Relaxed structures: NbPt on amorphous HfSiO4

The learned potential PET-MAD made the oxide and the electrode by melting and quenching. DFT then relaxed the atoms toward forces of 0.1 eV/Å.

A periodic stack of oxide and electrode (Hf19Nb37O76Pt36Si19), relaxed in r2SCAN:
187
Lattice="10.5 0 0 0 10.5 0 0 0 27.31" pbc="T T T"
Si 10.332 2.128 0.297
O 2.207 9.62 0.281
O 7.22 7.777 0.405
Hf 9.302 8.85 0.637
O 10.192 7.106 0.841
O 5.187 9.628 0.751
O 4.277 7.116 1.113
O 6.082 5.278 1.277
Hf 5.926 1.199 1.38
Si 6.456 8.837 1.371
O 7.539 10.102 1.419
O 3.747 1.31 1.577
O 3.433 4.614 1.712
Hf 1.786 0.357 1.845
O 0.049 1.926 1.879
Si 4.582 5.737 1.864
O 10.32 9.958 1.945
O 8.936 5.149 2.205
O 7.782 2.097 2.336
Si 9.797 6.504 2.289
O 5.536 2.898 2.486
Hf 7.289 4.094 2.553
O 8.788 7.792 2.663
Hf 3.605 2.933 2.768
O 6.306 8.361 2.912
Hf 9.102 0.819 3.12
O 2.421 9.432 3.063
O 0.513 6.556 3.337
O 2.033 1.63 3.523
O 4.783 5.929 3.453
Si 7.709 8.358 3.776
O 8.167 9.838 4.129
O 7.121 4.685 4.373
Si 2.814 9.137 4.582
O 3.937 2.631 4.726
O 4.073 8.125 4.735
O 9.618 1.655 4.767
Si 4.276 6.513 4.879
O 7.672 7.262 4.942
Si 2.72 1.629 5.05
O 2.86 5.824 5.246
Hf 1.019 6.455 5.223
O 10.219 4.88 5.349
O 3.106 0.055 5.356
Si 7.032 5.857 5.488
O 1.609 8.464 5.492
O 5.49 6.15 5.893
O 1.694 2.206 6.124
Hf 10.305 2.14 6.54
Si 9.56 5.204 6.799
O 7.955 5.435 6.753
O 10.442 6.582 7.086
Nb 2.093 9.346 7.539
O 9.963 3.886 7.669
Pt 6.02 2.495 8.204
Pt 10.298 0.164 8.254
Pt 4.088 0.62 8.402
Pt 4.248 8.303 8.607
Nb 0.386 7.816 8.769
Nb 8.087 1.437 9.104
Pt 3.565 3.529 9.066
Pt 6.59 7.109 9.226
Nb 1.866 1.233 9.36
Nb 0.317 4.168 9.716
Nb 3.701 6.091 9.723
Nb 6.394 4.607 9.789
Nb 8.484 8.993 9.78
Pt 6.029 9.847 9.89
Pt 9.018 6.175 10.254
Nb 2.688 8.986 10.487
Nb 5.279 1.824 10.67
Pt 1.382 6.403 10.743
Pt 8.315 3.333 10.858
Pt 0.256 9.892 10.854
Nb 2.349 3.598 11.304
Pt 0.161 2.061 11.358
Nb 7.925 0.584 11.64
Nb 6.378 7.707 11.746
Pt 4.805 4.801 11.843
Pt 2.612 0.888 11.921
Pt 3.832 7.508 12.334
Nb 9.125 8.06 12.301
Pt 7.495 5.431 12.43
Nb 10.227 4.753 12.457
Nb 5.028 10.436 12.54
Pt 1.17 8.164 12.944
Nb 6.431 2.89 13.082
Nb 0.059 0.103 13.4
Pt 9.083 2.45 13.415
Pt 2.403 5.224 13.427
Nb 3.954 2.785 13.612
Pt 7.698 9.762 13.934
Nb 1.442 2.437 14.084
Nb 5.136 5.704 14.391
Pt 7.804 7.138 14.52
Nb 5.314 8.539 14.515
Pt 2.715 10.255 14.495
Pt 0.187 6.199 14.708
Nb 8.025 4.526 14.86
Pt 5.618 0.792 15.052
Nb 2.632 7.55 15.053
Nb 9.908 8.714 15.334
Nb 8.168 1.387 15.543
Pt 10.33 3.55 15.712
Nb 5.597 3.47 16.025
Nb 2.497 4.667 16.002
Pt 0.555 0.825 16.064
Nb 3.348 1.804 16.349
Nb 7.034 8.865 16.745
Pt 6.73 6.067 16.844
Pt 4.332 9.473 16.81
Nb 9.281 6.322 16.969
Nb 4.219 6.692 17.119
Pt 8.121 3.49 17.3
Pt 1.21 7.311 17.319
Nb 1.908 9.794 17.61
Pt 9.693 9.359 17.756
Pt 7.575 0.675 17.983
Pt 0.441 4.426 18.12
Nb 5.09 1.005 18.269
Nb 9.937 1.737 18.272
Pt 3.95 3.926 18.339
Pt 2.042 1.805 18.612
Nb 6.357 4.458 18.849
Nb 2.303 5.724 19.011
Pt 9.015 3.642 19.775
O 6.098 6.143 20.06
O 4.726 0.777 20.352
Si 3.135 1.323 20.583
O 6.117 8.777 20.718
O 5.873 3.715 20.952
O 2.609 6.146 21.063
Si 6.505 7.283 21.16
O 2.356 0.029 21.293
Hf 4.526 5.235 21.336
O 8.111 7.305 21.491
O 3.259 2.479 21.749
O 0.17 6.947 21.725
O 9.927 9.464 21.713
Hf 6.027 10.385 21.815
O 8.518 3.699 21.878
Si 6.956 3.18 21.986
O 7.235 1.551 22.052
Si 9.461 7.959 22.064
Si 1.4 6.013 22.179
O 5.51 6.697 22.323
O 1.01 4.476 22.358
O 0.449 1.892 22.517
Hf 0.949 10.43 22.584
O 3.746 4.698 23.128
O 4.541 10.366 23.074
Hf 9.181 2.355 23.245
Hf 2.183 3.186 23.284
O 7.146 9.38 23.257
O 6.601 3.638 23.485
O 1.88 6.563 23.651
O 9.337 8.012 23.754
O 2.334 1.103 24.121
O 1.353 9.162 24.111
Si 3.917 0.578 24.347
Si 7.863 8.532 24.393
O 10.094 0.624 24.608
O 9.744 3.611 24.566
O 7.817 1.663 24.813
O 4.704 1.898 24.764
Hf 3.435 5.618 24.931
O 7.335 7.179 25.029
O 2.31 4.074 25.118
Hf 0.633 7.422 25.104
Hf 6.188 3.057 25.336
Si 8.762 0.588 25.548
O 3.598 10.028 25.564
O 10.006 5.923 25.684
O 8.122 9.587 25.686
O 5.123 4.72 25.806
O 4.827 7.231 25.76
Hf 1.488 10.416 25.787
Si 9.373 4.473 25.881
O 7.739 4.557 26.119
O 2.312 7.111 26.131
O 0.051 8.996 26.343
Hf 6.431 6.22 26.47
O 1.228 1.5 27.043
Hf 3.729 8.385 26.995
O 9.189 1.039 27.054
O 6.282 2.045 27.097
O 9.966 3.619 27.152

A periodic stack of oxide and electrode (Hf19Nb37O76Pt36Si19), relaxed in r2SCAN:
187
Lattice="10.5 0 0 0 10.5 0 0 0 27.2766" pbc="T T T"
Hf 3.838 6.998 0.09
Hf 9.998 4.199 0.179
O 2.252 10.403 0.179
O 1.522 3.889 0.491
O 4.016 4.981 0.542
O 8.839 0.589 0.559
O 5.57 0.669 0.754
O 2.029 7.347 0.809
O 7.708 8.389 1.083
Si 2.966 3.863 1.168
Hf 1.191 9.165 1.242
O 3.628 2.31 1.254
Hf 6.032 9.251 1.265
O 9.83 2.714 1.745
Hf 8.855 6.896 1.665
Si 9.572 1.149 1.881
O 6.135 3.561 1.946
O 0.423 0.339 2.225
O 9.741 5.082 2.161
O 7.148 6.032 2.287
O 4.675 8.028 2.304
Hf 5.3 1.893 2.454
O 2.815 4.235 2.741
O 10.198 8.097 2.699
O 6.443 0.05 2.921
Si 6.616 4.714 3.026
O 2.595 9.623 2.979
O 8.752 1.103 3.282
Si 3.745 8.55 3.51
Hf 9.697 3.732 3.646
O 7.772 3.984 3.878
Si 7.67 0.075 4.007
O 1.195 2.472 3.994
O 5.341 5.047 3.989
Hf 1.432 0.426 4.145
Si 2.045 3.906 4.105
O 8.241 9.074 4.114
O 2.902 7.408 4.304
Si 9.739 8.428 4.273
O 5.039 1.998 4.355
O 0.829 4.937 4.371
O 4.641 9.357 4.601
O 0.195 9.615 4.827
O 9.661 7.068 5.089
O 3.153 3.967 5.253
O 7.396 0.789 5.39
Si 4.596 4.711 5.375
O 2.703 0.306 5.591
O 9.62 3.748 5.728
Si 3.025 7.124 5.906
Si 3.95 9.883 5.99
O 4.276 6.129 6.121
Hf 5.998 1.844 6.273
Hf 10.397 5.625 6.298
O 5.485 3.848 6.393
O 1.641 6.7 6.579
O 3.514 8.479 6.697
O 4.961 0.211 6.914
Nb 9.01 3.345 7.623
Pt 8.185 5.773 7.918
Nb 5.881 4.595 8.421
Pt 0.496 10.156 8.575
Pt 6.973 2.158 8.701
Pt 0.639 4.095 8.773
Nb 1.642 6.986 8.822
Nb 4.178 7.451 8.777
Pt 6.73 7.878 8.932
Nb 5.581 10.285 8.978
Nb 8.427 9.909 9.117
Pt 3.38 4.779 9.229
Pt 9.597 7.491 9.325
Nb 1.724 1.725 9.534
Nb 9.403 1.829 9.875
Pt 3.005 9.518 9.935
Nb 8.672 4.772 10.338
Pt 4.09 1.465 10.566
Pt 5.787 6.111 10.748
Nb 5.76 3.497 10.805
Pt 0.939 5.662 10.935
Nb 0.536 9.091 10.941
Pt 6.843 0.818 11.044
Nb 3.268 7.03 11.292
Nb 7.626 8.617 11.312
Nb 2.841 3.784 11.513
Pt 0.28 3.111 11.751
Pt 9.485 6.861 12.124
Nb 1.816 0.85 12.236
Pt 8.06 3.008 12.24
Nb 4.482 9.942 12.223
Nb 9.417 0.616 12.265
Nb 7.245 5.494 12.9
Pt 5.144 7.485 13.11
Nb 5.331 2.05 13.154
Pt 4.512 4.819 13.228
Pt 2.45 8.667 13.423
Nb 1.674 5.969 13.514
Pt 7.045 0.042 13.64
Nb 10.14 9.038 13.644
Pt 7.68 7.929 13.9
Pt 2.122 3.085 14.062
Nb 9.948 3.46 14.218
Pt 3.339 0.623 14.555
Pt 6.84 3.599 14.735
Pt 9.428 5.951 14.767
Nb 0.683 0.49 15.18
Nb 5.42 9.109 15.191
Nb 8.379 1.52 15.271
Nb 3.513 6.793 15.346
Nb 6.35 6.188 15.483
Pt 0.808 7.872 15.559
Nb 4.284 4.128 15.796
Nb 5.374 1.281 16.08
Nb 1.141 5.075 16.231
Nb 8.35 8.792 16.207
Nb 2.694 9.389 16.586
Nb 2.479 2.368 16.77
Pt 10.367 2.692 16.931
Nb 8.469 4.532 16.866
Pt 8.969 0.38 17.545
Nb 5.132 7.428 17.53
Pt 6.36 9.932 17.635
Pt 7.176 2.37 17.749
Pt 2.249 6.952 17.788
Pt 6 4.849 17.94
Pt 7.892 6.848 17.857
Pt 1.123 0.363 17.957
Nb 10.284 8.232 18
Pt 3.885 0.604 18.244
Pt 3.254 4.514 18.167
Pt 10.37 5.602 18.425
Nb 4.903 2.759 19.005
O 9.514 9.107 19.631
O 0.321 0.668 20.675
Si 10.498 9.582 20.771
O 1.29 8.621 20.917
O 5.002 2.708 21.143
O 10.384 3.288 21.136
O 2.321 2.261 21.533
Si 0.705 1.962 21.572
O 10.16 5.991 21.575
O 7.963 4.348 21.757
Si 9.57 4.503 21.89
Si 3.828 1.941 22.015
O 4.044 0.35 22.181
O 9.794 9.084 22.243
Hf 0.838 7.381 22.389
Hf 6.142 4.054 22.452
O 4.992 5.582 22.473
O 2.842 7.916 22.903
O 0.281 1.47 23.062
O 1.782 5.671 23.335
O 4.242 2.647 23.464
O 9.976 4.272 23.472
Hf 3.738 9.571 23.608
O 7.289 10.17 23.697
Hf 3.747 6.317 23.809
Hf 8.947 9.018 24.008
O 1.825 3.237 24.227
Si 0.894 4.559 24.161
O 6.613 4.14 24.344
O 0.118 7.753 24.337
O 5.09 7.963 24.267
O 7.762 7.446 24.428
O 2.159 10.247 24.455
Hf 0.986 1.323 24.846
O 4.944 0.202 25.029
Si 3.626 3.1 24.962
O 3.846 4.708 25.02
Si 6.564 0.034 25.077
Si 6.4 7.705 25.245
O 9.676 0.032 25.252
O 0.554 5.087 25.648
O 2.816 7.067 25.663
O 7.394 1.246 25.79
O 2.738 1.942 25.789
O 6.775 9.162 26.008
O 4.919 2.738 26.06
O 10.04 2.289 26.184
Hf 6.207 4.31 26.22
O 5.882 6.499 26.249
Hf 0.761 7.114 26.172
Si 8.933 1.09 26.285
Hf 3.925 0.722 26.885
O 7.989 4.043 26.957
O 0.014 8.718 27.063
O 9.693 6.267 27.25
O 4.514 8.902 27.2

A periodic stack of oxide and electrode (Hf19Nb37O76Pt36Si19), relaxed in r2SCAN:
187
Lattice="10.5 0 0 0 10.5 0 0 0 26.9153" pbc="T T T"
O 5.539 9.67 0.019
Hf 0.985 2.7 0.367
O 3.45 5.629 0.381
Hf 10.109 6.364 0.441
O 1.155 7.647 0.509
Si 2.066 8.971 0.645
O 8.053 9.814 0.826
O 9.542 2.345 0.942
O 5.644 7.28 1.321
Si 5.1 8.816 1.335
O 8.757 7.241 1.447
O 3.486 8.664 1.43
O 1.268 10.115 1.487
O 0.171 5.103 1.903
O 2.119 2.603 1.969
O 7.301 3.007 1.998
Hf 4.413 5.915 2.001
O 4.551 3.714 2.344
Hf 8.116 8.742 2.579
O 5.898 9.419 2.613
O 4.306 1.202 2.877
Si 3.405 2.519 2.884
Si 6.104 3.56 2.929
Si 0.688 10.103 3.026
Hf 8.895 1.9 3.156
O 6.309 5.176 3.208
O 9.947 9.097 3.175
O 0.133 1.093 3.302
O 7.744 0.367 3.477
Si 10.46 5.289 3.482
O 3.301 6.424 3.483
O 8.88 5.266 3.801
O 1.924 9.773 3.992
Hf 5.685 0.369 4.069
O 0.744 6.564 4.109
O 7.414 7.452 4.071
O 0.566 3.944 4.168
O 6.022 2.667 4.262
Si 7.462 5.88 4.26
O 3.001 2.919 4.404
Si 2.258 6.566 4.734
O 4.428 9.647 4.915
O 8.707 2.641 4.974
Si 1.82 3.731 5.166
Si 2.869 9.446 5.267
O 2.383 5.189 5.606
O 2.565 7.873 5.616
O 7.106 5.144 5.707
O 6.412 0.854 6.081
Hf 7.142 2.79 6.065
O 1.28 2.844 6.422
O 2.541 10.49 6.452
O 4.016 2.923 7.263
Hf 2.484 1.591 7.571
Nb 7.678 5.722 7.666
Nb 10.135 3.263 7.771
Nb 6.851 0.057 7.899
Pt 10.043 6.05 8.214
Pt 9.267 0.741 8.387
Nb 9.382 8.605 8.49
Pt 7.465 3.045 8.662
Pt 6.732 8.088 8.77
Nb 4.613 3.667 8.89
Pt 1.716 4.658 8.899
Pt 1.8 9.962 9.438
Pt 3.913 6.176 9.658
Pt 5.659 1.216 9.834
Nb 1.393 7.322 9.85
Nb 4.308 9.445 9.912
Pt 6.671 5.423 9.967
Nb 0.464 2.103 10.128
Pt 3.046 1.899 10.203
Nb 9.447 4.558 10.33
Nb 8.692 7.177 10.696
Pt 9.98 9.71 10.766
Pt 8.531 1.645 10.966
Nb 7.302 9.785 10.994
Nb 2.406 4.479 11.273
Nb 5.638 7.596 11.4
Nb 6.501 3.129 11.515
Pt 2.969 7.503 11.873
Pt 4.885 5.147 12.017
Nb 2.443 10.434 12.132
Pt 0.283 5.745 12.353
Pt 3.958 2.532 12.644
Pt 5.319 0.078 12.691
Nb 7.827 5.74 12.836
Nb 9.335 3.323 12.902
Pt 0.115 0.632 13.049
Nb 10.018 8.336 12.97
Pt 7.271 8.455 13.307
Pt 1.386 3.213 13.48
Nb 7.597 1.055 13.732
Pt 6.117 3.773 14.047
Nb 4.045 8.754 14.033
Nb 3.35 5.038 14.104
Pt 1.673 7.316 14.173
Nb 2.896 1.295 14.702
Pt 5.614 6.535 14.776
Nb 0.214 5.223 15.041
Pt 8.965 9.758 15.006
Pt 8.334 6.851 15.253
Nb 1.317 9.78 15.311
Nb 10.138 1.907 15.397
Nb 8.153 3.945 15.531
Nb 5.582 1.565 15.64
Nb 6.362 9.277 15.759
Pt 2.116 3.763 16.19
Nb 4.657 4.329 16.387
Nb 3.052 7.078 16.367
Pt 3.777 9.966 16.472
Nb 0.038 7.748 16.588
Nb 7.888 1.159 17.007
Pt 1.663 1.237 17.224
Nb 6.585 6.285 17.363
Pt 10.111 10.226 17.428
Pt 10.23 3.26 17.571
Pt 9.188 5.705 17.57
Pt 7.899 8.66 17.723
Pt 4.032 2.183 17.837
Pt 5.083 8.297 18.043
Pt 7.541 3.622 18.073
Nb 1.458 5.44 18.191
Nb 5.771 0.354 18.322
Nb 2.002 8.547 18.31
Pt 4.024 5.953 18.54
Nb 5.407 3.979 19.218
O 1.026 5.016 20.148
O 0.61 8.547 20.215
Si 0.69 6.816 20.288
O 5.962 10.116 20.503
O 8.68 9.698 20.651
O 3.127 0.238 20.776
O 9.619 6.508 20.781
O 6.083 4.617 21.069
Si 7.24 9.195 21.147
Hf 7.905 5.713 21.172
Si 10.202 9.477 21.22
O 0.5 0.386 21.25
O 2.017 2.621 21.254
O 7.026 7.591 21.307
Si 4.467 9.98 21.312
O 4.209 8.409 21.403
Si 1.933 1.06 21.543
O 1.552 6.789 21.812
Hf 1.472 4.412 22.014
O 3.364 5.048 22.118
O 8.58 4.055 22.318
O 10.056 8.734 22.655
O 4.699 0.194 22.751
O 8.178 1.292 22.77
Hf 5.085 4.367 22.825
Hf 3.5 7.177 22.782
O 7.011 9.555 22.755
O 0.005 2.527 23.053
Si 8.868 2.665 23.099
O 6.031 2.702 23.206
O 2.086 0.96 23.268
O 0.155 5.38 23.331
O 5.291 6.271 23.331
O 7.837 6.25 23.394
O 2.212 8.758 23.422
Hf 6.434 0.908 23.724
Hf 0.633 7.42 23.683
Hf 6.582 7.845 23.746
O 2.067 3.537 23.974
Si 1.239 2.159 24.078
O 4.682 8.498 24.208
O 2.408 6.446 24.426
Hf 9.053 5.178 24.494
Hf 3.394 10.016 24.47
O 8.584 3.107 24.695
O 4.486 4.079 24.838
O 4.58 1.247 25.047
O 9.953 6.854 25.282
O 7.321 8.629 25.371
O 0.83 1.677 25.537
O 7.3 0.768 25.633
Hf 2.69 4.891 25.642
Si 4.557 2.704 25.797
O 2.479 9.619 26.134
O 0.84 4.478 26.374
O 3.1 2.908 26.498
O 8.535 4.85 26.515
Si 7.122 9.84 26.456
O 5.922 2.942 26.629
Hf 7.919 2.951 26.741

A periodic stack of oxide and electrode (Hf19Nb37O76Pt36Si19), relaxed in r2SCAN:
187
Lattice="10.5 0 0 0 10.5 0 0 0 26.6572" pbc="T T T"
O 8.986 2.378 0.106
Hf 3.336 5.439 0.051
O 5.3 5.719 0.059
O 3.611 3.469 0.299
O 2.592 10.229 0.344
Si 10.431 1.743 0.386
O 9.529 6.899 0.518
O 10.223 0.132 0.626
Hf 4.763 1.747 0.67
O 6.394 2.782 0.7
O 1.506 4.794 1.02
Si 7.908 3.086 1.091
O 8.232 4.633 1.122
O 6.666 7.734 1.169
Hf 0.759 6.621 1.422
O 2.978 6.732 1.66
O 0.555 2.288 1.8
O 8.89 8.927 1.807
O 1.086 8.814 1.932
O 4.078 9.031 1.924
Si 2.616 9.649 1.875
O 6.076 0.421 2.022
Hf 8.145 6.362 2.113
Si 10.184 9.803 2.062
O 3.561 1.764 2.178
Hf 2.431 3.366 2.204
O 8.155 2.201 2.559
O 3.681 4.685 3.005
O 9.993 6.14 2.966
Hf 5.628 8.791 3.109
Si 6.842 1.288 3.164
Si 3.405 6.27 3.21
O 2.392 10.39 3.316
O 10.193 0.222 3.38
O 7.251 5.147 3.435
O 4.662 7.142 3.682
O 7.422 7.75 3.656
Hf 10.201 2.379 3.772
O 1.112 3.824 3.781
O 5.932 2.273 4.001
O 1.99 6.469 4.035
O 7.483 0.163 4.181
O 4.761 9.918 4.493
Si 3.333 0.139 4.649
O 9.209 3.909 4.72
Hf 0.366 5.606 4.833
O 9.803 8.326 4.765
Si 7.806 4.779 4.873
Si 8.295 7.792 5.026
O 3.48 1.694 5.127
O 0.707 1.614 5.282
O 8.541 6.203 5.47
Hf 0.299 9.938 5.509
O 2.356 9.886 5.748
O 6.725 4.104 5.834
Si 7.556 10.432 5.815
Hf 5.338 2.577 5.897
O 7.421 8.805 5.978
O 9.081 0.265 6.289
O 0.996 4.506 6.383
O 6.586 0.99 6.544
Hf 2.084 2.757 6.473
O 3.872 3.872 6.558
Pt 0.389 8.044 7.888
Nb 2.266 9.83 7.861
Pt 7.146 4.348 8.192
Pt 3.857 1.385 8.289
Nb 0.486 5.149 8.325
Pt 4.763 9.184 8.332
Nb 9.731 0.033 8.371
Nb 4.517 4.102 8.553
Pt 9.408 2.784 8.741
Nb 6.476 1.134 8.83
Pt 5.779 6.721 8.977
Nb 1.493 1.981 9.344
Nb 8.732 6.029 9.467
Nb 6.887 9.21 9.845
Pt 2.405 4.58 10.055
Nb 3.458 7.591 10.103
Pt 1.208 9.854 10.237
Pt 0.942 6.878 10.327
Pt 9.311 8.517 10.273
Nb 7.25 3.284 10.477
Nb 3.898 10.361 10.605
Nb 9.1 0.862 10.816
Nb 4.26 2.51 10.864
Nb 10.448 3.804 10.927
Pt 4.731 5.272 11.174
Nb 6.798 6.879 11.386
Nb 6.351 0.871 11.871
Nb 1.419 1.593 12.162
Pt 8.443 4.973 12.241
Nb 2.646 6.48 12.512
Pt 5.166 8.834 12.454
Pt 7.85 9.232 12.51
Nb 10.038 7.003 12.578
Pt 2.53 9.368 12.682
Pt 10.409 9.805 12.721
Nb 5.846 3.696 12.937
Nb 8.622 2.32 12.997
Pt 3.048 3.742 13.005
Nb 4.049 1.104 13.495
Pt 0.36 4.123 13.55
Nb 5.091 6.204 14.141
Pt 7.637 7.081 14.1
Pt 1.086 7.828 14.525
Pt 10.365 1.327 14.624
Pt 6.408 1.728 14.62
Pt 7.533 4.451 14.813
Nb 3.803 8.31 14.846
Nb 6.481 9.48 14.936
Nb 9.209 9.268 15.028
Nb 2.169 5.504 15.109
Pt 9.77 6.055 15.334
Nb 1.785 10.237 15.329
Nb 2.158 2.559 15.371
Pt 4.541 3.774 15.385
Pt 4.272 0.477 16.073
Nb 9.801 3.447 16.1
Pt 8.243 0.912 16.349
Nb 7.273 6.478 16.736
Nb 7.029 3.256 17.048
Nb 4.222 5.888 17.055
Pt 2.388 7.783 17.11
Pt 5.231 8.415 17.117
Pt 7.889 8.892 17.327
Nb 10.313 7.574 17.437
Pt 0 10.179 17.377
Pt 1.368 5.061 17.515
Pt 2.272 1.189 17.783
Nb 6.131 0.646 17.885
Nb 4.512 2.751 17.936
Pt 9.094 5.063 18.066
Pt 9.426 2.183 18.333
Pt 6.147 5.095 18.603
Nb 1.137 3.025 18.934
O 10.144 7.745 19.667
O 6.351 0.817 20.158
O 4.548 2.77 20.174
O 7.899 9.225 20.233
Si 9.383 8.867 20.65
Si 5.885 2.223 20.936
O 1.514 3.02 20.902
Si 0.265 6.925 21.007
O 0.145 5.359 21.067
O 5.413 9.052 21.144
Si 6.731 9.986 21.062
O 10.33 10.022 21.186
O 7.077 3.225 21.302
O 1.536 7.736 21.508
O 2.755 0.28 21.688
Hf 3.186 2.172 21.72
O 9.444 7.662 21.881
O 3.037 4.631 22.276
Hf 1.401 9.601 22.347
O 5.168 1.813 22.381
Hf 0.978 4.271 22.519
O 4.262 7.02 22.482
O 7.258 10.45 22.498
Si 5.299 8.257 22.562
O 6.764 7.664 22.841
Si 4.055 5.544 23.114
Hf 7.108 3.822 23.203
O 2.272 2.548 23.533
O 10.334 2.904 23.46
O 5.425 4.809 23.464
O 8.474 5.166 23.53
O 0.808 6.001 23.688
Hf 8.42 7.098 23.688
O 4.855 9.398 23.668
O 0.866 0.32 23.853
O 2.193 8.425 24.111
Hf 6.364 0.532 24.214
Si 0.893 1.893 24.175
O 7.09 2.328 24.405
O 3.246 5.904 24.565
Si 1.818 6.882 24.551
O 9.541 8.3 24.795
Hf 3.555 9.513 25.358
O 4.664 0.715 25.521
O 7.209 7.245 25.468
O 7.364 10.092 25.591
O 0.896 2.055 25.798
O 4.655 8.096 26.03
O 1.699 6.89 26.151
Hf 8.5 8.69 26.408
Si 5.917 7.169 26.473

A periodic stack of oxide and electrode (Hf19Nb37O76Pt36Si19), relaxed in r2SCAN:
187
Lattice="10.5 0 0 0 10.5 0 0 0 27.6349" pbc="T T T"
O 3.798 0.49 0.093
O 1.444 9.575 0.182
Hf 8.054 6.158 0.336
O 4.197 8.091 0.407
O 9.753 2.656 0.526
O 6.689 4.832 1.105
Si 5.519 3.7 1.232
O 9.219 10.286 1.31
O 4.058 4.449 1.472
Hf 0.597 6.489 1.589
O 2.674 6.387 1.823
Si 1.575 9.646 1.824
Si 4.485 8.669 1.95
O 9.423 5.452 1.992
Hf 9.779 1.602 2.126
O 7.699 7.398 2.054
O 5.796 9.598 2.078
O 0.543 8.428 2.242
O 1.078 0.631 2.343
O 3.098 9.421 2.321
Hf 7.747 9.429 2.434
O 5.848 2.832 2.544
O 1.432 4.274 2.479
Si 2.905 4.932 2.545
O 4.735 7.384 2.895
O 7.904 1.218 2.994
Hf 7.67 5.833 3.492
Si 7.046 2.493 3.597
O 8.073 3.785 3.617
O 0.848 6.413 3.694
O 10.492 2.401 3.862
Hf 10.452 4.546 3.994
O 8.737 8.989 4.024
O 3.502 4.88 4.082
O 1.339 9.572 4.373
Hf 10.486 8.129 4.496
Hf 1.444 1.018 4.574
O 9.146 6.053 4.685
O 6.263 6.037 4.816
Hf 4.554 6.929 4.783
O 3.248 1.684 4.915
O 6.335 2.208 5.006
O 4.55 8.789 5.374
O 1.237 4.311 5.471
Si 2.746 4.801 5.669
O 3.086 6.318 6.034
Hf 4.748 2.089 6.157
O 0.77 0.625 6.387
O 0.045 8.483 6.44
O 3.576 3.777 6.654
Si 4.094 9.366 6.794
O 4.65 0.347 6.999
O 2.476 9.242 7.135
Si 0.825 9.691 7.216
O 4.569 8.336 7.962
Pt 0.052 1.88 8.462
Pt 8.407 0.233 8.601
Nb 3.689 3.622 8.837
Pt 6.342 3.254 8.868
Pt 8.534 8.092 8.905
Pt 0.175 4.447 9.125
Nb 8.138 5.298 9.085
Nb 2.651 8.357 9.18
Nb 6.053 8.348 9.327
Pt 0.47 9.922 9.493
Pt 5.549 5.73 9.607
Pt 2.591 5.798 9.596
Pt 2.307 1.681 9.791
Nb 6.454 0.901 9.921
Nb 0.219 7.037 9.942
Nb 8.987 2.511 10.262
Pt 4.07 10.076 10.566
Nb 8.672 9.679 11.097
Pt 4.596 2.209 11.166
Pt 4.303 7.461 11.267
Nb 7.38 7.068 11.409
Nb 6.742 4.094 11.512
Nb 9.639 5.14 11.497
Nb 1.604 3.58 11.577
Pt 4.067 4.769 11.672
Pt 0.176 1.046 11.878
Nb 1.66 9.068 11.926
Nb 1.826 6.432 12.106
Nb 5.852 9.385 12.336
Nb 7.109 1.273 12.606
Pt 9.82 7.662 12.627
Nb 2.831 0.841 12.656
Nb 9.088 2.919 13.2
Pt 8.065 5.62 13.584
Nb 5.358 6.114 13.612
Nb 4.32 2.899 13.761
Pt 3.77 8.532 13.772
Pt 7.934 9.211 13.848
Pt 0.237 5.085 14.011
Nb 10.411 10.181 14.05
Pt 2.928 5.099 14.202
Nb 1.211 2.65 14.29
Pt 4.893 0.39 14.523
Pt 6.693 3.591 14.525
Pt 1.312 7.668 14.656
Nb 9.191 7.171 15.321
Nb 2.236 10.298 15.365
Nb 7.339 1.208 15.523
Nb 6.041 8.706 15.631
Pt 10.077 1.407 16.024
Nb 9.068 4.01 15.99
Pt 6.618 6.053 15.971
Nb 3.725 7.081 16.061
Nb 4.683 4.056 16.365
Pt 2.407 2.499 16.522
Nb 1.606 5.335 16.522
Pt 8.83 9.47 16.521
Nb 4.361 0.748 17.064
Nb 0.686 8.416 17.113
Pt 9.947 6.124 17.731
Pt 8.254 2.157 17.915
Pt 6.67 10.455 17.909
Nb 7.512 7.733 18.043
Nb 0.21 3.333 18.087
Pt 4.889 8.386 18.086
Pt 7.588 4.792 18.19
Pt 2.557 9.726 18.212
Pt 5.648 2.661 18.306
Nb 5.114 5.74 18.423
Nb 10.326 0.319 18.516
Pt 2.501 6.918 18.5
Pt 2.914 4.183 18.611
Nb 1.997 1.567 19.142
O 8.223 7.607 20.029
O 9.753 9.845 20.351
O 5.338 5.693 20.498
Hf 7.303 5.682 20.752
Si 9.176 8.467 21.047
O 1.977 1.571 21.272
Hf 0.124 0.817 21.538
Hf 3.645 5.232 21.544
O 7.468 3.905 21.579
O 10.361 7.513 21.59
O 1.793 5.782 21.862
O 9.616 2.358 22.039
O 3.739 3.366 21.996
O 9.706 5.022 21.994
O 8.351 9.048 22.306
Si 3.059 1.988 22.439
Si 8.825 3.703 22.401
Si 0.328 6.163 22.375
O 7.231 6.722 22.43
O 4.106 0.799 22.576
O 5.837 9.049 22.924
Si 7.175 8.188 23.06
O 4.528 5.843 23.246
O 0.439 10.274 23.173
O 6.836 1.515 23.744
O 2.194 2.125 23.812
Hf 5.383 0.215 23.893
O 8.434 3.639 24.002
O 0.327 6.293 23.99
O 5.754 3.856 24.52
Si 7.045 2.885 24.576
Si 4.575 4.98 24.603
O 7.534 8.112 24.646
O 3.045 4.398 24.686
Si 0.71 10.102 24.734
Si 2.154 3.127 25.09
O 2.291 10.094 25.06
O 0.63 3.547 25.308
O 0.085 8.671 25.37
O 4.68 1.244 25.455
O 5.319 9.182 25.684
O 10.35 0.571 25.776
Hf 0.449 6.695 25.883
Si 6.8 8.532 26.025
O 7.606 2.616 26.07
O 4.685 5.68 26.074
O 2.438 7.516 26.131
Hf 9.463 3.26 26.302
O 2.751 2.589 26.509
O 9.211 5.225 26.554
Hf 3.377 9.445 26.551
O 7.821 9.563 26.766
Si 4.141 1.802 26.857
O 6.796 7.224 26.97
Hf 9.777 9.606 27.086
O 1.389 5.668 27.424
Hf 3.369 6.3 27.389
O 5.213 2.788 27.586
O 9.845 7.485 27.602
